Relaxed structures: amorphous Al60Si40 oxynitride with 31% N

A learned potential made each cell by melting and quenching, and DFT then relaxed it at 0 K.

A cell of the glass, with its volume free (Al24N18O41Si16), relaxed in r2SCAN+rVV10:
99
Lattice="10.3715 0 0 0 10.3715 0 0 0 10.3715" pbc="T T T"
Si 0.664 0.128 0.014
O 2.865 8.331 0.041
N 4.77 10.344 0.012
Al 1.029 2.596 0.366
O 5.082 5.252 0.444
Si 6.15 0.816 0.605
Al 0.959 5.94 0.643
Al 9.382 7.885 0.706
O 0.28 4.229 0.822
O 8.011 4.388 0.832
Al 8.749 0.629 0.905
O 3.002 3.461 0.88
Si 4.034 9.001 0.946
N 1.761 0.989 0.961
O 9.971 9.605 1.012
N 5.878 2.295 1.348
N 5.318 7.917 1.284
O 7.106 10.162 1.617
Al 7.428 3.098 1.841
Si 5.115 6.314 1.759
O 0.376 7.058 1.856
O 8.771 1.889 2.1
Al 4.31 2.946 2.072
O 8.367 7.84 2.205
Al 6.701 8.542 2.282
N 3.343 9.585 2.393
Si 2.421 0.655 2.471
O 3.669 6.181 2.525
O 6.384 6.031 2.805
O 3.373 1.85 2.995
Al 9.734 7.276 3.276
O 4.793 3.956 3.484
O 7.743 3.515 3.556
N 1.389 0.571 3.847
Al 9.157 2.333 3.764
O 5.653 8.819 3.836
Al 7.453 5.2 3.939
O 0.08 3.456 4.043
Al 3.9 9.24 4.045
Al 2.975 6.278 4.075
O 1.339 5.862 4.398
O 0.106 8.465 4.406
N 9.143 5.893 4.477
Si 0.16 10.153 4.654
N 9.178 0.786 4.811
Si 0.165 4.822 4.872
O 2.993 7.904 4.915
O 7.866 8.219 4.933
Si 4.988 4.278 5.019
O 3.879 0.228 5.263
Si 6.451 8.872 5.281
O 3.958 5.546 5.439
Al 2.262 0.96 5.458
O 6.511 4.892 5.459
N 6.639 0.107 5.709
Al 8.816 7.119 5.848
Al 5.226 1.112 6.036
Al 1.324 8.048 6.003
N 5.065 2.979 6.114
Si 8.13 0.802 6.186
O 5.544 7.859 6.228
N 1.066 9.967 6.195
O 0.401 4.479 6.443
O 2.417 2.353 6.637
Al 4.008 6.988 6.677
Al 6.743 3.631 6.897
O 10.205 7.46 6.898
N 7.892 2.281 6.963
O 7.881 6.822 7.282
O 2.363 7.341 7.318
Al 3.93 2.724 7.546
Al 0.963 3.193 7.459
N 8.853 10.173 7.474
Si 0.199 0.05 7.613
O 0.09 1.705 7.557
O 4.79 1.176 7.852
Al 6.366 7.469 8.005
O 3.766 9.247 7.986
O 4.9 6.373 8.13
Al 9.209 7.14 8.433
N 6.342 9.246 8.361
O 6.473 4.229 8.49
Al 8.844 2.102 8.637
O 3.991 3.999 8.702
Si 4.921 10.088 8.695
Al 2.418 8.49 8.752
Si 7.815 9.834 8.812
O 9.286 3.821 8.887
N 0.976 9.656 8.923
O 1.665 3.316 9.125
Si 5.787 5.435 9.311
O 6.878 6.606 9.519
O 8.674 8.556 9.484
N 7.515 0.879 9.795
Si 2.896 4.251 9.841
O 2.355 5.739 10.036
N 9.781 6.312 9.964
N 10.003 1.472 10.072
Si 9.261 4.666 10.253

A cell of the glass, with its volume free (Al25N19O41Si16), relaxed in r2SCAN+rVV10:
101
Lattice="10.4756 0 0 0 10.4756 0 0 0 10.4756" pbc="T T T"
N 10.217 9.235 0.043
Si 8.787 2.658 0.135
N 7.255 6.412 0.117
O 4.715 7.818 0.127
O 1.694 1.338 0.22
O 8.279 1.174 0.264
Al 1.491 10.081 0.342
N 3.433 3.035 0.732
Al 1.463 6.013 0.697
N 7.238 9.106 0.658
O 4.207 0.394 0.824
Si 6.652 5.028 0.752
Al 1.443 2.955 1.044
O 7.773 3.747 1.027
O 3.167 5.612 1.05
O 9.893 2.865 1.385
Si 0.053 8.663 1.704
O 0.32 6.937 1.882
N 1.634 9.195 1.935
O 5.931 5.35 2.215
Si 7.588 9.063 2.322
Al 4.787 0.148 2.436
Si 8.814 3.665 2.54
Al 4.173 5.873 2.509
Al 3.737 2.965 2.617
O 9.075 5.226 2.636
N 9.309 9.381 2.737
N 1.93 2.97 2.79
O 5.059 1.815 3.041
O 7.462 7.59 3.035
N 6.447 10.065 3.236
N 3.467 7.273 3.264
Si 2.632 8.788 3.336
Al 10.278 6.143 3.449
O 3.601 10.056 3.503
O 0.535 0.838 3.574
N 7.444 3.192 3.614
O 9.929 3.223 3.823
N 4.274 4.359 3.754
Al 6.654 1.445 3.851
Si 0.924 2.377 3.921
Al 6.203 4.571 3.886
Si 9.725 10.447 4.038
O 8.505 1.04 4.311
O 1.165 5.532 4.37
Si 7.907 7.309 4.598
Al 2.535 6.73 4.726
O 6.978 5.941 4.805
O 9.469 6.838 4.835
N 1.772 8.405 4.794
Al 8.682 2.7 4.955
Si 6.35 9.585 4.983
N 7.813 8.808 5.396
Si 4.129 4.055 5.463
O 6.349 0.677 5.622
N 1.135 2.718 5.559
O 5.22 8.651 5.604
O 10.148 10.143 5.608
O 5.75 4.079 5.757
Al 1.311 4.551 5.852
N 3.073 5.367 6.061
O 3.622 2.669 6.2
Al 1.194 9.328 6.197
O 8.505 3.364 6.486
Al 6.737 5.408 6.537
Si 2.154 2.1 6.772
Al 8.98 9.344 6.802
O 2.228 0.386 6.9
O 5.337 6.334 7.049
O 8.092 6.565 6.973
Al 9.841 6.634 7.064
O 0.341 5.134 7.208
Al 5.287 8.224 7.347
N 0.087 8.345 7.366
Si 3.75 6.149 7.491
Al 6.626 0.554 7.563
N 3.497 7.796 7.815
O 5.178 10.005 7.862
Si 7.906 3.271 8.005
O 6.765 2.173 8.135
O 1.576 2.881 8.069
O 7.188 4.737 8.18
N 8.152 10.171 8.154
Al 3.496 10.404 8.172
Al 0.404 4.021 8.714
O 3.43 5.188 8.74
O 6.553 7.847 8.7
Al 7.781 6.386 8.813
O 3.734 1.496 8.895
O 9.565 6.568 8.987
N 9.224 3.254 9.112
Al 0.157 7.968 9.192
O 2.587 9.607 9.507
Al 3.251 7.942 9.616
O 1.632 7.209 9.924
Al 8.434 10.067 9.982
Al 3.899 4.494 10.248
O 5.588 4.319 10.306
O 1.006 4.43 10.43
Si 6.34 7.849 10.368
Si 3.45 1.545 10.462

A cell of the glass, with its volume free (Al24N18O41Si16), relaxed in r2SCAN+rVV10:
99
Lattice="10.2532 0 0 0 10.2532 0 0 0 10.2532" pbc="T T T"
N 3.9 5.299 0.026
Al 4.199 1.502 0.245
O 7.181 4.1 0.213
Al 6.508 2.464 0.265
O 9.983 3.034 0.38
N 1.669 9.386 0.363
O 1.004 5.468 0.644
O 7.432 9.033 0.565
O 4.774 10.023 0.629
Al 8.725 7.769 0.712
O 7.946 6.21 0.773
Al 1.064 7.51 0.837
Al 9.494 1.52 1.109
O 2.739 1.575 1.294
O 7.704 1.622 1.486
Al 2.689 5.444 1.456
O 5.517 7.317 1.532
Al 5.905 9.044 1.527
Si 1.799 0.238 1.718
N 5.272 2.184 1.714
Si 7.528 4.898 1.663
O 9.904 7.8 2.008
N 2.413 7.138 2.06
N 0.37 0.815 2.417
O 2.826 4.172 2.516
O 8.72 4.303 2.465
Si 6.472 1.359 2.631
Al 3.562 2.677 2.648
O 6.185 4.943 2.659
O 2.789 9.719 2.759
N 6.223 9.996 3.02
Al 5.659 6.624 3.303
Si 2.884 8.163 3.303
Al 0.084 7.341 3.625
O 7.317 7.107 3.712
N 4.477 7.955 3.924
Si 0.62 1.435 4.005
O 2.244 1.841 4.044
O 6.901 2.195 3.963
Al 9.378 4.284 4.088
O 4.493 2.929 4.224
Al 6.062 3.84 4.227
N 0.245 5.676 4.256
O 1.544 8.203 4.378
Si 5.377 9.358 4.371
N 9.773 2.55 4.491
O 9.302 8.322 4.832
O 4.392 0.174 5.051
Al 3.648 1.704 5.103
Si 7.767 7.79 5.116
N 7.804 4.2 5.21
O 0.458 0.306 5.33
Al 8.143 2.361 5.292
N 5.5 5.292 5.286
O 6.616 8.944 5.42
O 2.783 6.015 5.454
Si 1.18 5.673 5.633
Al 0.583 8.739 5.852
Si 7.024 5.301 6.214
Si 4.157 5.652 6.233
O 1.107 4.311 6.473
N 7.559 6.876 6.546
N 8.222 1.071 6.613
O 0.525 7.004 6.554
Si 9.892 0.792 6.797
O 3.134 1.7 6.805
O 5.934 2.175 6.876
O 4.639 7.076 6.991
O 2.715 9.231 7.201
Al 1.813 3.004 7.368
Si 3.763 0.242 7.498
Si 6.685 0.792 7.453
N 3.834 4.445 7.479
O 0.076 9.55 7.45
N 5.364 9.924 7.536
O 0.513 1.882 7.553
Al 6.313 8.064 7.568
O 6.793 4.592 7.777
Al 3.218 7.68 7.838
Al 5.337 3.451 7.894
O 7.613 9.242 8.216
Al 0.281 6.598 8.302
N 2.086 6.435 8.464
Si 2.991 5.081 8.89
O 9.528 5.115 8.919
O 3.337 0.643 9.07
O 1.763 3.827 9.058
O 6.432 6.825 9.07
O 6.986 1.168 9.217
Al 7.616 5.435 9.213
Al 0.319 9.464 9.277
O 5.046 2.693 9.449
O 4.084 8 9.36
N 10.006 7.735 9.632
Si 7.914 10.069 9.572
N 9.41 0.359 9.957
Si 0.363 4.289 9.957
Al 3.391 9.383 10.06
Al 5.017 6.714 10.18

A cell of the glass, with its volume free (Al24N18O41Si16), relaxed in r2SCAN+rVV10:
99
Lattice="10.2283 0 0 0 10.2283 0 0 0 10.2283" pbc="T T T"
Al 9.513 10.185 0.102
Al 5.499 4.965 0.242
N 2.936 7.6 0.163
O 2.036 3.238 0.609
Al 1.91 1.437 0.753
O 7.404 5.494 0.789
N 0.285 8.804 0.761
N 8.361 2.886 1.269
O 4.958 6.522 1.269
Si 4.148 7.963 1.315
N 9.976 5.246 1.384
Al 6.924 8.849 1.394
O 3.672 1.704 1.495
N 5.187 9.256 1.545
N 8.23 10.203 1.452
Si 8.408 4.513 1.764
Al 3.294 3.379 1.972
O 0.837 1.13 2.09
Si 7.867 1.501 2.216
O 4.853 4.289 2.162
Al 4.807 0.657 2.285
O 2.398 5.196 2.277
Al 9.458 8.841 2.281
O 7.889 7.732 2.383
O 6.305 1.525 2.61
Si 0.845 4.939 2.7
O 3.401 7.751 2.816
Al 3.97 5.928 2.858
Si 0.204 1.873 3.348
O 0.352 3.489 3.261
N 7.846 4.755 3.38
O 8.85 1.595 3.543
Al 7.23 6.575 3.545
O 2.917 3.102 3.617
Al 5.977 4.166 3.617
O 3.746 0.236 3.751
N 5.533 6.02 3.978
N 9.854 8.973 4.008
O 0.417 5.818 4.062
Al 3.449 8.8 4.286
Al 2.845 1.632 4.385
O 1.108 1.196 4.581
O 5.567 3.004 4.801
O 3.12 6.117 4.797
O 7.19 9.059 4.829
Al 8.955 5.091 5.014
O 8.306 6.804 5.003
Si 8.691 8.453 5.102
Al 1.495 6.767 5.18
Si 4.645 6.518 5.361
Al 0.645 9.767 5.366
N 4.712 8.224 5.498
N 2.027 8.557 5.472
Si 5.994 9.25 5.943
O 5.66 0.613 5.991
O 3.466 1.924 6.023
Si 5.147 2.147 6.075
O 9.741 3.974 6.213
O 8.509 1.417 6.409
O 7.455 4.544 6.369
O 4.965 5.483 6.527
N 9.467 8.831 6.563
O 0.596 6.306 6.675
Al 8.303 3.025 6.887
O 0.882 0.621 7.013
Al 2.755 8.568 7.202
Al 9.362 0.28 7.347
Si 6.116 4.747 7.348
Al 2.274 1.67 7.352
O 6.543 8.731 7.353
N 5.643 3.03 7.468
Al 0.588 4.656 7.492
O 1.779 3.386 7.635
O 3.457 10.09 7.695
O 3.37 7.052 7.795
Al 10.096 7.587 7.775
O 1.281 8.469 8.467
O 7.812 2.509 8.675
O 3.302 2.051 8.839
N 6.409 5.576 8.782
Al 6.833 9.505 8.832
O 8.543 10.032 8.857
Si 6.139 2.312 8.973
O 9.73 4.138 9.053
N 1.485 5.518 9.127
N 9.18 6.674 9.132
Si 3.892 0.516 9.156
N 5.634 0.663 9.203
Al 2.573 3.749 9.237
Si 2.96 6.384 9.199
O 3.859 5.011 9.565
Si 7.548 6.493 9.573
O 0.135 1.437 9.834
Al 9.134 2.696 9.861
Si 10.218 5.529 9.914
O 6.998 8.058 9.974
Si 1.712 8.778 10.103
O 5.724 3.236 10.192
N 2.637 10.186 10.181

A cell of the glass, with its volume free (Al24N18O41Si16), relaxed in r2SCAN+rVV10:
99
Lattice="10.262 0 0 0 10.262 0 0 0 10.262" pbc="T T T"
N 6.286 5.345 0.098
Al 6.32 9.349 0.126
Al 9.343 0.118 0.446
Si 9.808 7.53 0.468
O 0.759 6.36 0.815
O 0.8 0.627 0.959
N 0.323 3.513 1.037
O 5.697 7.927 1.043
O 4.849 2.733 1.177
O 3.168 7.156 1.161
O 5.96 0.355 1.388
Al 6.066 3.974 1.365
Si 6.266 6.424 1.422
Al 4.137 1.062 1.627
O 8.454 0.977 1.827
Si 2.073 6.252 1.832
Al 9.209 2.662 2.008
N 7.739 3.73 2.015
Al 4.156 8.208 2.05
N 9.641 8.376 2.003
O 3.607 9.769 2.013
O 2.51 4.781 2.123
O 2.616 1.889 2.292
O 5.371 5.389 2.385
Si 1.28 0.898 2.514
Si 7.086 0.504 2.596
N 7.508 6.593 2.634
Al 1.487 3.471 2.656
Si 7.977 4.971 3.123
N 0.254 2.038 3.191
O 1.457 6.964 3.228
Si 8.382 7.985 3.179
Si 0.536 8.343 3.367
N 7.276 9.269 3.359
O 9.489 5.141 3.521
N 1.382 9.792 3.542
O 6.421 1.66 3.563
O 4.731 7.639 3.598
Al 5.404 5.96 4.2
O 6.906 4.457 4.37
Al 5.959 8.577 4.441
N 1.259 4.054 4.506
N 9.596 7.794 4.529
O 3.727 0.653 4.657
Si 7.009 2.764 4.686
Al 0.344 5.752 4.721
O 8.555 2.484 4.803
N 4.165 4.872 4.886
Al 0.102 2.55 4.963
Si 2.293 10.193 4.969
O 6.475 7.107 5.31
Si 2.575 4.671 5.364
O 1.41 1.223 5.679
O 1.905 6.153 5.775
O 2.387 8.863 5.823
Al 4.968 0.851 5.889
O 5.79 9.577 5.853
N 5.964 2.479 6.039
Al 4.656 3.811 6.238
O 9.525 5.705 6.305
Al 9.384 7.611 6.437
O 9.914 2.934 6.798
N 2.847 3.633 6.755
Al 2.632 7.433 6.914
O 4.465 7.443 6.988
Al 6.148 8.057 6.962
Al 2.306 1.928 7.074
O 7.993 8.586 7.156
O 3.82 0.988 7.276
O 0.652 7.679 7.431
Si 9.601 4.461 7.483
O 5.414 4.527 7.615
O 7.911 1.046 7.662
O 0.023 10.088 7.681
Al 6.705 3.129 7.775
Al 9.688 1.461 7.923
Al 4.829 6.101 8.131
N 8.053 4.352 8.227
O 3.064 6.101 8.343
O 6.532 6.763 8.281
Si 7.543 9.827 8.29
Al 2.349 4.508 8.353
Si 0.933 8.983 8.377
O 1.366 1.809 8.518
O 2.568 9.046 8.474
N 0.569 4.639 8.6
N 5.793 9.489 8.58
Al 4.023 10.088 8.596
O 5.833 2.426 9.089
Si 7.484 5.707 9.173
O 3.256 3.546 9.517
O 9.426 1.608 9.677
Si 4.433 2.533 9.824
O 0.346 8.693 9.885
N 8.052 9.415 9.885
O 3.848 0.981 10.009
N 8.848 6.349 9.997
Al 0.795 2.188 10.122
Al 10.177 4.961 10.243

A cell of the glass, with its volume free (Al25N19O41Si16), relaxed in r2SCAN+rVV10:
101
Lattice="10.5846 0 0 0 10.5846 0 0 0 10.5846" pbc="T T T"
O 1.361 4.46 0.1
Si 7.257 4.498 0.086
O 8.214 10.352 0.088
Al 3.165 4.191 0.345
Al 5.063 6.679 0.705
Al 10.525 5.061 0.909
N 4.315 8.447 0.882
O 3.978 5.451 1.091
Si 2.92 1.307 1.244
Al 5.118 10.107 1.278
Al 0.339 10.349 1.338
N 8.312 7.849 1.379
O 6.592 4.095 1.523
Si 8.143 9.525 1.456
O 1.254 1.253 1.615
N 3.125 2.937 1.774
O 10.561 6.597 1.827
O 1.36 9.098 2.026
N 3.715 0.192 2.24
O 6.604 9.661 2.156
O 0.23 4.17 2.398
Al 3.157 8.845 2.388
N 9.368 10.276 2.366
O 5.929 6.628 2.494
Si 9.026 6.876 2.526
Al 1.232 2.736 2.667
Si 6.609 5.124 2.821
N 8.318 5.404 2.942
Al 0.794 7.731 2.977
O 7.574 1.812 3.21
O 10.1 2.13 3.275
Al 6.009 8.289 3.254
Si 8.949 0.973 3.35
Al 3.985 3.126 3.439
Al 9.359 3.872 3.37
O 2.382 7.335 3.427
O 9.75 7.773 3.756
N 4.411 8.877 3.849
N 5.693 4.188 4.018
O 4.903 1.77 4.159
O 2.203 2.955 4.185
Al 4.107 0.133 4.338
Al 6.537 2.491 4.481
O 7.268 8.36 4.46
Al 3.443 7.565 4.829
O 8.915 0.365 4.91
O 2.538 0.593 5.049
N 8.793 3.634 5.024
Al 9.331 9.126 4.979
O 4.284 6.092 5.149
O 0.448 9.329 5.303
Si 1.87 1.971 5.566
Si 5.48 5.138 5.58
N 7.094 5.867 5.689
Al 9.122 2.015 5.863
Si 7.107 7.6 5.932
O 0.309 1.966 5.987
Si 8.513 4.935 6.03
O 5.099 10.481 6.028
N 7.065 2.02 6.251
N 2.888 8.469 6.283
O 8.568 8.319 6.439
O 9.678 5.953 6.492
Si 1.448 9.252 6.59
O 2.768 2.757 6.665
Si 6.043 0.86 6.962
N 5.204 4.182 6.981
N 5.845 7.858 6.956
Al 4.453 9.031 6.984
O 8.301 4.012 7.476
Al 9.541 7.355 7.594
O 0.473 8.301 7.605
O 1.57 10.523 7.642
Si 3.941 3.218 7.696
Al 6.659 3.282 7.751
O 7.035 0.032 7.916
N 4.937 1.746 8.073
O 0.335 4.808 8.397
O 8.014 6.41 8.425
Al 6.201 7.11 8.572
Al 9.214 4.931 8.686
N 4.243 9.582 8.73
O 0.678 2.34 9.122
Si 1.367 3.804 9.106
N 3.094 3.807 9.058
Al 1.39 0.768 9.159
Si 4.365 0.599 9.282
O 4.608 6.981 9.399
Al 0.653 8.541 9.367
O 6.782 3.511 9.505
O 9.802 7.551 9.493
Al 6.988 10.062 9.512
O 6.965 8.338 9.621
O 2.18 7.975 9.846
Si 3.734 8.332 9.793
N 2.983 0.986 10.16
Al 8.213 7.122 10.233
O 0.447 10.143 10.152
O 5.639 0.388 10.399
N 8.932 4.939 10.541
O 6.604 6.038 10.478
